Relaxed structures from a DFT study of interstitial P in InP (F-43m)

They can include metastable forms and reference structures, such as a clean host or a free molecule. Learned potentials proposed many of the starting structures, and made any amorphous part.

A periodic cell (In256P257, charge +1), relaxed in r2SCAN:
513
Lattice="0 0 23.6271 23.6271 0 0 0 23.6271 0" pbc="T T T"
In 5.961 -0.002 0.001
In 11.812 -0.001 0
In 8.881 2.964 0
In 3.104 3.051 0.011
In 11.812 5.922 -0.001
In 5.957 5.952 0.008
In 2.953 8.861 -0.001
In 8.871 8.881 0.002
In -0.001 11.815 0
In 5.904 11.814 0
In 11.819 11.804 -0.001
In 17.722 11.814 0
In 14.75 14.742 0.004
In 2.954 14.771 0.001
In 20.672 14.771 0.002
In 11.812 17.704 0
In 17.659 17.667 0.014
In 23.624 17.726 0.008
In 20.487 20.567 0.012
In 8.879 20.661 -0.001
In 14.743 20.661 0.001
In 17.653 23.619 0.008
In 1.046 23.57 0.057
P 22.349 23.041 0.586
P 21.868 1.43 1.412
P 1.484 4.404 1.445
P 22.127 19.219 1.446
P 4.502 1.495 1.485
P 10.343 1.48 1.481
P 16.206 1.486 1.484
P 13.279 4.443 1.48
P 7.413 4.451 1.477
P 19.145 4.454 1.482
P 4.426 7.378 1.475
P 10.342 7.4 1.478
P 16.229 7.399 1.481
P 22.149 7.375 1.471
P 1.475 10.335 1.474
P 7.376 10.337 1.479
P 13.295 10.341 1.482
P 19.2 10.335 1.475
P 4.427 13.291 1.477
P 10.347 13.266 1.484
P 16.247 13.287 1.48
P 22.151 13.293 1.475
P 7.431 16.194 1.491
P 13.28 16.224 1.48
P 19.194 16.246 1.48
P 1.478 16.252 1.477
P 4.558 19.089 1.515
P 10.344 19.184 1.481
P 16.205 19.173 1.481
P 7.412 22.142 1.484
P 13.281 22.146 1.481
P 19.1 22.131 1.496
P 1.941 21.947 1.68
In 0.005 2.85 2.847
In 20.674 5.894 2.942
In -0.002 8.857 2.947
In 23.599 20.751 2.876
In 8.879 0.001 2.966
In 14.743 -0.001 2.966
In 5.962 2.98 2.972
In 11.812 2.961 2.96
In 17.672 2.967 2.959
In 2.951 5.894 2.95
In 8.878 5.926 2.964
In 14.751 5.922 2.957
In 5.9 8.86 2.957
In 11.815 8.872 2.959
In 17.726 8.858 2.954
In 2.949 11.814 2.953
In 8.853 11.809 2.96
In 14.776 11.81 2.959
In 20.676 11.814 2.952
In 11.814 14.748 2.962
In -0.002 14.772 2.952
In 5.905 14.76 2.959
In 17.722 14.764 2.959
In 2.949 17.72 2.969
In 8.882 17.7 2.964
In 14.743 17.698 2.967
In 20.673 17.73 2.954
In 17.65 20.648 2.979
In 5.964 20.654 2.973
In 11.812 20.665 2.962
In 3.181 0.027 3.104
In 20.487 23.615 3.06
P 1.49 1.442 4.395
P 7.411 1.481 4.449
P 13.279 1.482 4.442
P 22.158 4.346 4.353
P 4.435 4.426 4.425
P 10.344 4.442 4.439
P 16.219 4.447 4.441
P 1.469 7.367 4.417
P 7.381 7.387 4.432
P 13.286 7.396 4.438
P 19.205 7.371 4.424
P 4.42 10.334 4.43
P 10.333 10.339 4.437
P 16.254 10.334 4.434
P 22.151 10.333 4.425
P 1.474 13.294 4.427
P 7.377 13.283 4.438
P 13.298 13.281 4.438
P 19.202 13.29 4.431
P 4.43 16.24 4.437
P 10.346 16.224 4.444
P 16.243 16.238 4.435
P 22.152 16.254 4.425
P 1.453 19.236 4.391
P 13.279 19.185 4.442
P 19.185 19.2 4.427
P 10.344 22.145 4.442
P 22.127 22.181 4.408
P 19.093 1.513 4.507
P 7.418 19.174 4.453
P 4.558 22.112 4.538
P 16.205 22.146 4.454
In 11.812 0 5.923
In 2.949 2.95 5.891
In 8.878 2.966 5.922
In 14.753 2.96 5.918
In 20.669 2.952 5.911
In 5.906 5.91 5.909
In 11.816 5.919 5.917
In 17.719 5.91 5.908
In 23.618 5.858 5.86
In 2.944 8.851 5.901
In 8.856 8.863 5.912
In 14.772 8.865 5.912
In 20.678 8.852 5.902
In -0.002 11.814 5.901
In 5.898 11.808 5.911
In 11.814 11.811 5.913
In 17.729 11.811 5.91
In 2.951 14.765 5.911
In 8.856 14.757 5.915
In 14.772 14.759 5.915
In 20.678 14.772 5.903
In 0.012 17.738 5.888
In 5.91 17.712 5.915
In 11.813 17.704 5.923
In 17.719 17.717 5.91
In 2.949 20.658 5.907
In 8.882 20.663 5.927
In 14.743 20.66 5.929
In 20.673 20.673 5.897
In 23.624 23.619 5.901
In 5.987 0.01 5.982
In 17.659 23.613 5.959
P 4.429 1.479 7.379
P 10.343 1.481 7.399
P 16.211 1.486 7.416
P 22.152 1.473 7.375
P 1.471 4.418 7.368
P 7.382 4.434 7.386
P 13.287 4.44 7.394
P 19.2 4.434 7.382
P 4.424 7.382 7.38
P 10.333 7.389 7.388
P 16.249 7.387 7.386
P 22.158 7.352 7.352
P 1.471 10.332 7.376
P 7.377 10.336 7.387
P 13.293 10.338 7.387
P 19.207 10.332 7.381
P 4.423 13.286 7.387
P 10.336 13.285 7.389
P 16.253 13.286 7.387
P 22.153 13.293 7.378
P 7.381 16.235 7.392
P 13.297 16.234 7.393
P 19.2 16.244 7.383
P 1.474 16.252 7.375
P 4.43 19.19 7.387
P 10.346 19.183 7.403
P 16.243 19.192 7.389
P 22.152 19.202 7.372
P 1.478 22.149 7.375
P 7.431 22.136 7.433
P 13.28 22.147 7.402
P 19.194 22.147 7.381
In 23.623 8.844 8.841
In 2.954 -0.001 8.856
In 8.886 0.005 8.895
In 20.672 -0.002 8.856
In -0.001 2.948 8.858
In 5.901 2.96 8.861
In 11.816 2.962 8.871
In 17.722 2.956 8.862
In 2.945 5.903 8.85
In 8.856 5.913 8.863
In 14.772 5.913 8.864
In 20.677 5.908 8.858
In 5.899 8.861 8.86
In 11.814 8.864 8.862
In 17.727 8.863 8.86
In 2.944 11.81 8.859
In 8.856 11.812 8.863
In 14.771 11.814 8.862
In 20.68 11.814 8.857
In -0.001 14.773 8.854
In 5.899 14.762 8.865
In 11.813 14.761 8.865
In 17.728 14.765 8.862
In 2.951 17.716 8.862
In 8.856 17.712 8.87
In 14.772 17.712 8.868
In 20.678 17.724 8.855
In -0.002 20.675 8.855
In 5.905 20.668 8.867
In 11.814 20.665 8.879
In 17.722 20.668 8.863
In 14.75 23.623 8.885
P 1.476 1.474 10.333
P 7.378 1.481 10.338
P 19.2 1.476 10.334
P 4.422 4.433 10.334
P 10.332 4.437 10.338
P 16.25 4.436 10.337
P 22.152 4.427 10.333
P 1.472 7.379 10.329
P 7.377 7.388 10.336
P 13.292 7.389 10.337
P 19.205 7.386 10.334
P 4.422 10.337 10.335
P 10.335 10.338 10.338
P 16.25 10.339 10.336
P 22.157 10.331 10.326
P 1.471 13.294 10.333
P 7.378 13.288 10.339
P 13.294 13.288 10.339
P 19.207 13.29 10.337
P 4.423 16.24 10.341
P 10.336 16.238 10.342
P 16.253 16.24 10.341
P 22.152 16.249 10.334
P 1.474 19.2 10.333
P 7.377 19.189 10.344
P 13.298 19.189 10.346
P 19.202 19.196 10.337
P 16.247 22.147 10.339
P 4.427 22.15 10.336
P 22.151 22.152 10.334
P 13.285 1.484 10.351
P 10.347 22.143 10.361
In -0.001 0 11.812
In 5.904 0 11.812
In 11.819 0 11.823
In 17.722 0 11.813
In 2.95 2.953 11.811
In 8.854 2.961 11.81
In 14.772 2.961 11.813
In 20.675 2.954 11.811
In -0.001 5.905 11.81
In 5.899 5.912 11.809
In 11.813 5.914 11.811
In 17.726 5.912 11.812
In 2.945 8.861 11.808
In 8.856 8.864 11.811
In 14.77 8.865 11.811
In 20.679 8.864 11.809
In 5.899 11.814 11.813
In 11.813 11.814 11.813
In 17.726 11.816 11.811
In 23.624 11.816 11.811
In 2.944 14.768 11.817
In 8.856 14.764 11.815
In 14.771 14.765 11.813
In 20.68 14.77 11.813
In -0.002 17.726 11.813
In 5.898 17.716 11.819
In 11.814 17.714 11.815
In 17.729 17.717 11.815
In 2.949 20.674 11.813
In 8.853 20.667 11.818
In 14.776 20.667 11.817
In 20.676 20.675 11.813
P 4.427 1.478 13.29
P 10.336 1.484 13.278
P 16.247 1.48 13.286
P 22.15 1.477 13.29
P 1.475 4.43 13.29
P 7.377 4.438 13.285
P 13.293 4.438 13.283
P 19.201 4.432 13.288
P 4.423 7.388 13.286
P 10.335 7.39 13.285
P 16.249 7.389 13.285
P 22.153 7.384 13.287
P 1.472 10.338 13.289
P 7.378 10.34 13.287
P 13.293 10.34 13.287
P 19.205 10.341 13.286
P 4.422 13.291 13.29
P 10.335 13.289 13.289
P 16.25 13.291 13.288
P 22.157 13.301 13.296
P 7.377 16.24 13.291
P 13.293 16.24 13.289
P 19.207 16.246 13.295
P 1.471 16.251 13.295
P 4.42 19.197 13.293
P 10.333 19.19 13.288
P 16.254 19.193 13.293
P 22.151 19.202 13.294
P 7.376 22.148 13.29
P 13.295 22.145 13.286
P 1.475 22.153 13.292
P 19.2 22.152 13.292
In 8.871 23.625 14.746
In 2.953 0.001 14.766
In 14.762 0.004 14.754
In 20.672 0.004 14.767
In 5.906 2.958 14.759
In 11.81 2.962 14.751
In 17.718 2.96 14.761
In 23.625 2.955 14.764
In 2.952 5.911 14.762
In 8.856 5.915 14.758
In 14.767 5.916 14.757
In 20.675 5.912 14.763
In -0.001 8.86 14.767
In 5.9 8.866 14.761
In 11.812 8.866 14.76
In 17.724 8.867 14.76
In 2.944 11.819 14.766
In 8.856 11.816 14.763
In 14.77 11.816 14.762
In 20.679 11.817 14.763
In 5.899 14.767 14.766
In 11.814 14.764 14.763
In 17.726 14.767 14.764
In 23.623 14.786 14.783
In 2.944 17.726 14.776
In 8.856 17.715 14.763
In 14.772 17.715 14.762
In 20.678 17.725 14.774
In -0.002 20.68 14.77
In 5.9 20.67 14.767
In 11.815 20.667 14.755
In 17.726 20.673 14.769
P 1.475 1.48 16.246
P 7.408 1.488 16.215
P 13.28 1.48 16.225
P 19.191 1.48 16.242
P 4.432 4.437 16.238
P 10.341 4.442 16.228
P 16.239 4.436 16.235
P 22.152 4.434 16.243
P 1.476 7.381 16.246
P 7.381 7.392 16.235
P 13.293 7.392 16.234
P 19.198 7.389 16.238
P 4.423 10.341 16.239
P 10.335 10.342 16.237
P 16.249 10.342 16.238
P 22.153 10.34 16.242
P 1.472 13.298 16.248
P 7.377 13.291 16.239
P 13.292 13.29 16.238
P 19.205 13.293 16.241
P 4.424 16.247 16.245
P 10.333 16.239 16.238
P 16.249 16.241 16.24
P 7.381 19.195 16.24
P 13.286 19.189 16.23
P 10.342 22.149 16.227
P 16.229 22.146 16.228
P 4.426 22.152 16.249
P 22.157 16.275 16.275
P 1.469 19.209 16.259
P 19.205 19.203 16.256
P 22.149 22.156 16.252
In -0.001 0.007 17.72
In 11.812 0.001 17.705
In 17.686 0.009 17.694
In 2.957 2.961 17.709
In 8.875 2.961 17.704
In 14.743 2.966 17.696
In 20.659 2.971 17.709
In 0.004 5.903 17.724
In 5.91 5.914 17.712
In 11.811 5.92 17.707
In 17.711 5.919 17.707
In 2.952 8.865 17.716
In 8.856 8.869 17.712
In 14.767 8.87 17.711
In 20.675 8.864 17.714
In -0.001 11.816 17.722
In 5.899 11.818 17.715
In 11.813 11.816 17.713
In 17.726 11.815 17.715
In 2.945 14.777 17.724
In 8.856 14.764 17.714
In 14.771 14.763 17.714
In 20.677 14.769 17.719
In 5.906 17.718 17.717
In 11.816 17.71 17.708
In 17.719 17.719 17.717
In 2.951 20.677 17.733
In 8.878 20.663 17.701
In 14.751 20.67 17.705
In 20.674 20.685 17.733
In 5.957 23.619 17.675
In 23.618 17.767 17.769
P 4.512 1.507 19.134
P 10.344 1.482 19.185
P 16.206 1.48 19.171
P 22.13 1.478 19.194
P 1.477 4.416 19.211
P 7.409 4.449 19.178
P 13.281 4.442 19.185
P 19.179 4.437 19.19
P 4.432 7.389 19.189
P 10.341 7.398 19.185
P 16.24 7.392 19.19
P 22.152 7.384 19.192
P 1.475 10.337 19.197
P 7.377 10.342 19.189
P 13.293 10.344 19.189
P 19.201 10.339 19.194
P 4.422 13.293 19.194
P 10.332 13.288 19.189
P 16.25 13.29 19.191
P 22.152 13.294 19.199
P 7.382 16.241 19.193
P 13.287 16.233 19.187
P 19.2 16.245 19.193
P 1.471 16.259 19.209
P 4.435 19.202 19.201
P 10.344 19.188 19.185
P 16.219 19.186 19.18
P 13.279 22.147 19.184
P 19.145 22.145 19.173
P 1.484 22.182 19.223
P 7.413 22.15 19.176
P 22.157 19.274 19.281
In 20.531 0.086 20.608
In 17.641 2.992 20.635
In 5.962 20.655 20.647
In 3.104 23.616 20.576
In 8.881 0 20.663
In 14.743 0.003 20.661
In 5.958 2.967 20.659
In 11.812 2.963 20.664
In 23.584 2.956 20.671
In 2.957 5.918 20.666
In 8.875 5.923 20.666
In 14.744 5.931 20.661
In 20.659 5.918 20.656
In 5.906 8.868 20.669
In 11.81 8.876 20.665
In 17.718 8.866 20.667
In 23.625 8.863 20.672
In 2.95 11.816 20.674
In 8.854 11.817 20.666
In 14.772 11.814 20.666
In 20.675 11.816 20.673
In -0.002 14.769 20.679
In 5.901 14.766 20.667
In 11.816 14.756 20.665
In 17.722 14.765 20.671
In 2.949 17.736 20.677
In 8.878 17.704 20.661
In 14.753 17.709 20.667
In 20.669 17.716 20.675
In 11.812 20.667 20.665
In 17.672 20.668 20.66
In 0.005 20.78 20.777
P 1.717 1.603 22.024
P 7.412 1.483 22.144
P 13.279 1.481 22.146
P 19.074 1.503 22.124
P 10.344 4.442 22.144
P 22.13 4.433 22.149
P 4.513 4.493 22.119
P 16.206 4.456 22.147
P 1.476 7.38 22.147
P 7.408 7.412 22.139
P 13.28 7.402 22.147
P 19.191 7.385 22.147
P 4.427 10.337 22.149
P 10.336 10.349 22.143
P 16.247 10.34 22.147
P 7.378 13.289 22.146
P 13.285 13.276 22.143
P 4.429 16.248 22.148
P 10.343 16.228 22.146
P 16.21 16.211 22.141
P 19.093 19.12 22.114
P 7.411 19.178 22.146
P 13.279 19.185 22.145
P 4.502 22.142 22.132
P 10.343 22.146 22.147
P 16.206 22.143 22.141
P 22.15 10.337 22.15
P 1.476 13.294 22.153
P 19.2 13.293 22.151
P 22.152 16.252 22.154
P 1.49 19.232 22.185
P 21.868 22.215 22.197
In 20.531 3.019 23.541
In 14.743 2.966 23.624
In -0.001 5.907 23.62
In 17.686 5.933 23.618
In 14.762 8.872 23.623
In 20.672 8.86 23.623
In 8.886 14.732 23.622
In 5.987 17.645 23.617
In 3.181 20.523 23.6

A periodic cell (In256P257, net moment 1 μB), relaxed in r2SCAN:
513
Lattice="0 0 23.6271 23.6271 0 0 0 23.6271 0" pbc="T T T"
In 0 0 0
In 2.949 2.953 -0.002
In 20.676 2.953 0.001
In 0.004 5.901 0.006
In 5.916 5.895 -0.001
In 17.722 5.905 -0.002
In 2.952 8.856 0.01
In 8.856 8.861 0
In 0 11.816 0.001
In 5.906 11.807 0.008
In 11.812 11.814 0
In 2.953 14.764 0.004
In 8.858 14.765 0.001
In 20.672 14.769 0
In -0.002 17.721 -0.001
In 5.906 17.717 0
In 17.721 17.72 -0.002
In 2.951 20.67 0
In 20.675 20.674 -0.002
P 4.419 1.392 1.391
P 7.415 4.405 1.441
P 10.38 7.388 1.433
P 10.35 1.463 1.463
P 16.248 1.472 1.471
P 22.154 1.479 1.478
P 1.487 4.437 1.489
P 13.303 4.424 1.464
P 19.197 4.428 1.476
P 4.434 7.37 1.478
P 16.247 7.384 1.473
P 22.128 7.379 1.457
P 1.471 10.336 1.48
P 7.376 10.327 1.49
P 13.297 10.34 1.472
P 19.19 10.339 1.47
P 4.427 13.285 1.485
P 10.334 13.288 1.479
P 16.242 13.293 1.474
P 22.148 13.293 1.476
P 1.477 16.247 1.475
P 7.381 16.24 1.479
P 13.29 16.241 1.475
P 19.196 16.245 1.475
P 4.43 19.194 1.476
P 10.34 19.187 1.472
P 16.246 19.195 1.475
P 22.149 19.197 1.474
P 1.473 22.146 1.476
P 7.392 22.132 1.461
P 13.296 22.142 1.471
P 19.2 22.151 1.475
In 5.954 2.814 2.814
In 11.836 2.935 2.935
In 17.721 2.95 2.95
In 8.934 5.88 2.882
In 14.773 5.903 2.947
In 11.825 8.859 2.945
In 23.589 8.86 2.931
In 20.659 11.821 2.946
In 17.715 14.771 2.949
In 23.625 14.773 2.949
In 14.768 17.717 2.949
In 20.672 17.723 2.95
In 5.908 20.672 2.948
In 11.824 20.658 2.944
In 17.724 20.673 2.949
In 8.886 23.594 2.935
In 14.776 23.618 2.945
In 2.949 -0.001 2.953
In 20.676 0.001 2.952
In 0.006 2.955 2.955
In 2.996 5.887 2.988
In 20.673 5.904 2.956
In 5.901 8.831 2.965
In 17.721 8.861 2.952
In 2.95 11.807 2.962
In 8.857 11.811 2.955
In 14.77 11.816 2.952
In 5.905 14.764 2.958
In 11.812 14.767 2.953
In 2.953 17.72 2.955
In 8.859 17.718 2.952
In -0.002 20.672 2.952
P 4.515 4.264 4.263
P 7.415 1.441 4.404
P 1.487 1.489 4.437
P 13.303 1.465 4.424
P 19.197 1.476 4.428
P 10.365 4.412 4.412
P 16.247 4.428 4.428
P 22.155 4.434 4.434
P 1.445 7.399 4.402
P 7.498 7.386 4.351
P 13.299 7.382 4.424
P 19.196 7.385 4.43
P 10.354 10.344 4.422
P 16.245 10.339 4.429
P 22.131 10.35 4.422
P 1.466 13.295 4.43
P 7.381 13.285 4.436
P 13.296 13.296 4.428
P 19.188 13.299 4.428
P 4.427 16.241 4.434
P 10.335 16.243 4.43
P 16.244 16.247 4.428
P 22.147 16.249 4.428
P 1.477 19.198 4.431
P 7.383 19.196 4.429
P 13.295 19.19 4.428
P 19.198 19.199 4.428
P 10.354 22.129 4.425
P 16.248 22.146 4.427
P 4.432 22.15 4.425
P 22.153 22.151 4.429
P 4.43 10.324 4.451
In 6.208 5.659 5.659
In 0.004 0.006 5.901
In 5.916 0 5.894
In 17.722 -0.002 5.904
In 8.934 2.883 5.88
In 14.773 2.947 5.903
In 2.996 2.989 5.887
In 20.673 2.956 5.904
In 0.005 5.916 5.915
In 11.83 5.895 5.895
In 17.721 5.907 5.907
In 8.902 8.855 5.904
In 14.77 8.861 5.905
In 20.669 8.868 5.907
In 2.761 9.024 5.879
In 5.903 11.816 5.922
In 11.823 11.82 5.906
In 17.717 11.819 5.907
In 23.536 11.895 5.9
In 2.947 14.766 5.91
In 8.858 14.768 5.908
In 14.769 14.772 5.906
In 20.638 14.803 5.902
In -0.002 17.723 5.907
In 5.905 17.72 5.907
In 11.813 17.72 5.906
In 17.712 17.733 5.903
In 2.954 20.677 5.906
In 8.862 20.671 5.905
In 14.773 20.667 5.902
In 20.675 20.675 5.905
In 11.842 23.597 5.897
P 4.026 6.45 6.448
P 10.38 1.433 7.387
P 4.434 1.479 7.37
P 16.247 1.473 7.383
P 22.128 1.458 7.378
P 1.445 4.402 7.399
P 7.498 4.352 7.386
P 13.299 4.424 7.382
P 19.197 4.431 7.385
P 10.368 7.381 7.38
P 16.244 7.384 7.384
P 22.142 7.388 7.388
P 13.297 10.341 7.383
P 19.191 10.343 7.386
P 7.428 10.353 7.371
P 1.344 10.46 7.417
P 4.424 13.291 7.392
P 10.35 13.304 7.381
P 16.243 13.296 7.385
P 22.092 13.347 7.401
P 1.473 16.246 7.386
P 7.381 16.244 7.385
P 13.293 16.249 7.383
P 19.177 16.267 7.391
P 4.429 19.198 7.383
P 10.337 19.196 7.384
P 16.24 19.199 7.386
P 22.151 19.201 7.384
P 13.305 22.135 7.388
P 19.19 22.143 7.382
P 1.478 22.155 7.381
P 7.385 22.15 7.38
P 3.971 7.955 7.955
In 5.901 2.965 8.831
In 2.953 0.01 8.856
In 8.856 0 8.861
In 11.825 2.945 8.859
In 23.589 2.932 8.859
In 17.721 2.952 8.86
In 8.903 5.904 8.855
In 14.77 5.906 8.86
In 20.669 5.908 8.867
In 11.829 8.866 8.866
In 17.717 8.863 8.863
In 23.583 8.88 8.88
In 2.946 11.828 8.883
In 8.884 11.834 8.865
In 14.769 11.819 8.863
In 20.649 11.829 8.87
In 5.907 14.768 8.867
In 11.821 14.777 8.863
In 17.711 14.778 8.864
In 23.617 14.781 8.869
In 2.952 17.723 8.861
In 8.858 17.722 8.861
In 14.763 17.726 8.862
In 20.67 17.73 8.863
In 0.001 20.679 8.859
In 5.906 20.677 8.858
In 11.81 20.674 8.861
In 17.717 20.672 8.862
In 14.772 23.624 8.861
In 20.661 23.615 8.862
In 2.761 5.88 9.024
In 6.025 8.986 8.986
P 1.471 1.48 10.335
P 7.376 1.491 10.327
P 13.297 1.472 10.34
P 19.19 1.471 10.338
P 10.354 4.423 10.343
P 16.245 4.429 10.339
P 22.131 4.423 10.35
P 4.43 4.452 10.324
P 13.297 7.383 10.341
P 19.191 7.387 10.342
P 10.346 10.341 10.34
P 16.242 10.341 10.341
P 7.388 13.296 10.344
P 13.292 13.295 10.339
P 19.18 13.305 10.348
P 4.427 16.246 10.34
P 10.339 16.249 10.338
P 16.237 16.252 10.342
P 22.142 16.257 10.346
P 1.476 19.201 10.337
P 7.381 19.199 10.336
P 13.287 19.2 10.339
P 19.194 19.203 10.342
P 16.243 22.148 10.34
P 4.429 22.157 10.332
P 10.334 22.152 10.338
P 22.15 22.152 10.338
P 7.428 7.371 10.353
P 4.436 10.414 10.414
P 22.117 10.359 10.359
P 1.463 13.307 10.352
P 1.344 7.418 10.46
In 0 0.002 11.815
In 5.906 0.008 11.807
In 11.812 0 11.813
In 20.659 2.946 11.821
In 2.95 2.962 11.807
In 8.857 2.955 11.811
In 14.77 2.952 11.816
In 5.903 5.922 11.816
In 11.823 5.906 11.82
In 17.717 5.907 11.819
In 2.945 8.883 11.828
In 8.884 8.866 11.833
In 14.769 8.863 11.819
In 20.649 8.871 11.829
In 11.819 11.819 11.819
In 17.709 11.823 11.822
In 23.615 11.826 11.825
In 2.945 14.781 11.824
In 8.864 14.774 11.816
In 14.763 14.774 11.818
In 20.667 14.776 11.82
In 5.906 17.723 11.815
In 11.812 17.725 11.816
In 17.718 17.726 11.817
In 23.623 17.731 11.818
In 2.954 20.679 11.811
In 8.857 20.675 11.814
In 14.764 20.675 11.815
In 20.673 20.678 11.816
In 17.716 23.624 11.817
In 23.536 5.9 11.895
In 5.907 11.873 11.873
P 4.427 1.485 13.284
P 10.334 1.479 13.288
P 16.242 1.474 13.293
P 22.148 1.476 13.292
P 1.466 4.43 13.295
P 7.381 4.436 13.285
P 13.296 4.428 13.295
P 19.188 4.428 13.299
P 4.424 7.393 13.29
P 10.35 7.382 13.303
P 16.243 7.385 13.296
P 22.091 7.401 13.346
P 7.388 10.344 13.295
P 13.292 10.34 13.295
P 19.18 10.349 13.305
P 1.463 10.352 13.307
P 4.417 13.331 13.33
P 10.337 13.293 13.293
P 16.235 13.299 13.298
P 22.14 13.301 13.301
P 7.384 16.248 13.292
P 13.286 16.248 13.294
P 1.469 16.256 13.299
P 19.192 16.251 13.296
P 4.428 19.201 13.289
P 10.334 19.2 13.29
P 16.24 19.2 13.293
P 22.147 19.204 13.295
P 1.477 22.152 13.291
P 7.379 22.156 13.286
P 13.288 22.151 13.29
P 19.195 22.152 13.293
In 2.952 0.005 14.764
In 8.858 0.002 14.764
In 14.765 -0.002 14.766
In 20.672 0 14.769
In 17.715 2.949 14.771
In 23.624 2.949 14.773
In 5.905 2.958 14.764
In 11.812 2.953 14.766
In 2.947 5.91 14.766
In 8.858 5.908 14.768
In 14.769 5.907 14.772
In 20.638 5.902 14.803
In 5.907 8.867 14.768
In 11.821 8.864 14.777
In 17.711 8.864 14.778
In 23.617 8.869 14.781
In 2.945 11.824 14.781
In 8.864 11.816 14.774
In 14.763 11.819 14.773
In 20.667 11.82 14.776
In 5.91 14.79 14.79
In 11.812 14.77 14.77
In 17.717 14.772 14.772
In 23.622 14.775 14.774
In 2.951 17.728 14.77
In 8.86 17.723 14.767
In 14.765 17.723 14.769
In 20.671 17.725 14.771
In -0.001 20.678 14.769
In 5.906 20.677 14.765
In 11.813 20.674 14.765
In 17.719 20.675 14.768
P 1.477 1.475 16.247
P 7.381 1.479 16.24
P 13.29 1.475 16.24
P 19.196 1.476 16.245
P 4.427 4.434 16.241
P 10.335 4.43 16.243
P 16.244 4.429 16.247
P 22.147 4.429 16.249
P 1.473 7.387 16.245
P 7.381 7.386 16.243
P 13.293 7.383 16.249
P 4.427 10.341 16.245
P 10.339 10.338 16.249
P 7.384 13.293 16.247
P 13.286 13.294 16.248
P 10.334 16.245 16.245
P 16.24 16.247 16.247
P 22.146 16.25 16.249
P 1.473 19.202 16.246
P 7.381 19.198 16.24
P 13.288 19.198 16.243
P 19.195 19.2 16.246
P 4.428 22.153 16.24
P 10.335 22.15 16.238
P 16.242 22.151 16.244
P 22.148 22.152 16.245
P 19.177 7.391 16.267
P 16.237 10.343 16.252
P 22.142 10.346 16.256
P 1.469 13.299 16.255
P 19.192 13.297 16.251
P 4.424 16.255 16.255
In -0.002 -0.001 17.721
In 5.906 0 17.717
In 17.721 -0.002 17.72
In 14.768 2.949 17.717
In 2.953 2.956 17.72
In 8.859 2.953 17.718
In 20.672 2.95 17.723
In -0.002 5.907 17.722
In 5.905 5.908 17.72
In 11.813 5.906 17.72
In 17.712 5.904 17.733
In 2.952 8.862 17.722
In 8.858 8.861 17.721
In 14.763 8.863 17.725
In 20.67 8.863 17.73
In 5.906 11.815 17.723
In 11.812 11.816 17.724
In 17.717 11.817 17.725
In 23.623 11.819 17.73
In 2.951 14.771 17.728
In 8.86 14.767 17.723
In 14.765 14.769 17.722
In 20.671 14.771 17.725
In -0.001 17.724 17.724
In 5.909 17.722 17.721
In 11.813 17.719 17.719
In 17.719 17.722 17.722
In 2.952 20.677 17.719
In 8.862 20.671 17.714
In 14.767 20.672 17.718
In 20.673 20.675 17.721
In 11.816 23.623 17.713
P 4.43 1.476 19.194
P 10.34 1.472 19.186
P 16.246 1.475 19.195
P 22.149 1.475 19.197
P 1.477 4.431 19.198
P 7.383 4.429 19.195
P 13.295 4.429 19.189
P 19.198 4.429 19.199
P 4.429 7.384 19.198
P 10.337 7.384 19.195
P 16.24 7.387 19.198
P 22.151 7.385 19.2
P 1.476 10.338 19.2
P 7.381 10.337 19.199
P 13.287 10.34 19.2
P 19.194 10.342 19.202
P 4.428 13.29 19.2
P 10.334 13.291 19.2
P 16.24 13.293 19.2
P 22.147 13.296 19.203
P 1.473 16.246 19.201
P 7.381 16.241 19.197
P 13.288 16.244 19.198
P 19.195 16.247 19.2
P 4.424 19.189 19.188
P 10.336 19.194 19.194
P 16.243 19.197 19.197
P 22.149 19.199 19.199
P 7.384 22.144 19.187
P 13.291 22.148 19.193
P 1.474 22.15 19.195
P 19.197 22.15 19.197
In 2.951 0 20.669
In 20.675 -0.002 20.674
In 5.908 2.949 20.672
In 11.824 2.945 20.658
In 17.724 2.949 20.672
In -0.002 2.952 20.671
In 2.954 5.906 20.677
In 8.862 5.905 20.67
In 14.773 5.903 20.667
In 20.675 5.905 20.675
In 0.001 8.859 20.678
In 5.906 8.859 20.677
In 11.81 8.861 20.674
In 17.716 8.862 20.672
In 2.954 11.811 20.678
In 8.857 11.814 20.675
In 14.764 11.815 20.674
In 20.673 11.817 20.678
In -0.001 14.769 20.678
In 5.906 14.765 20.677
In 11.813 14.766 20.674
In 17.719 14.769 20.675
In 2.952 17.719 20.677
In 8.862 17.714 20.67
In 14.767 17.719 20.672
In 20.673 17.722 20.674
In 0 20.674 20.674
In 5.911 20.653 20.653
In 11.817 20.668 20.668
In 17.722 20.672 20.672
In 8.868 23.617 20.658
In 14.772 23.622 20.668
P 1.473 1.476 22.146
P 7.392 1.462 22.132
P 13.296 1.471 22.142
P 4.432 4.426 22.15
P 10.354 4.425 22.129
P 16.248 4.428 22.145
P 7.385 7.38 22.15
P 13.305 7.388 22.134
P 19.19 7.382 22.142
P 16.243 10.34 22.147
P 10.335 16.239 22.15
P 1.474 19.196 22.15
P 7.384 19.188 22.144
P 13.291 19.193 22.148
P 19.197 19.198 22.15
P 4.422 22.116 22.116
P 10.34 22.142 22.142
P 16.247 22.148 22.147
P 19.2 1.476 22.15
P 22.153 4.429 22.151
P 1.478 7.382 22.155
P 4.429 10.333 22.157
P 10.334 10.338 22.151
P 22.15 10.339 22.151
P 1.477 13.291 22.151
P 7.38 13.287 22.155
P 13.288 13.29 22.151
P 19.195 13.293 22.151
P 4.428 16.241 22.153
P 16.242 16.244 22.15
P 22.148 16.245 22.151
P 22.151 22.151 22.15
In 8.886 2.935 23.594
In 14.776 2.945 23.617
In 11.842 5.898 23.597
In 14.772 8.861 23.624
In 20.661 8.863 23.615
In 17.716 11.817 23.624
In 14.765 14.767 23.625
In 11.816 17.714 23.622
In 8.868 20.659 23.616
In 14.772 20.668 23.621
In 5.92 23.57 23.57
In 11.824 23.615 23.615
In 17.725 23.624 23.623
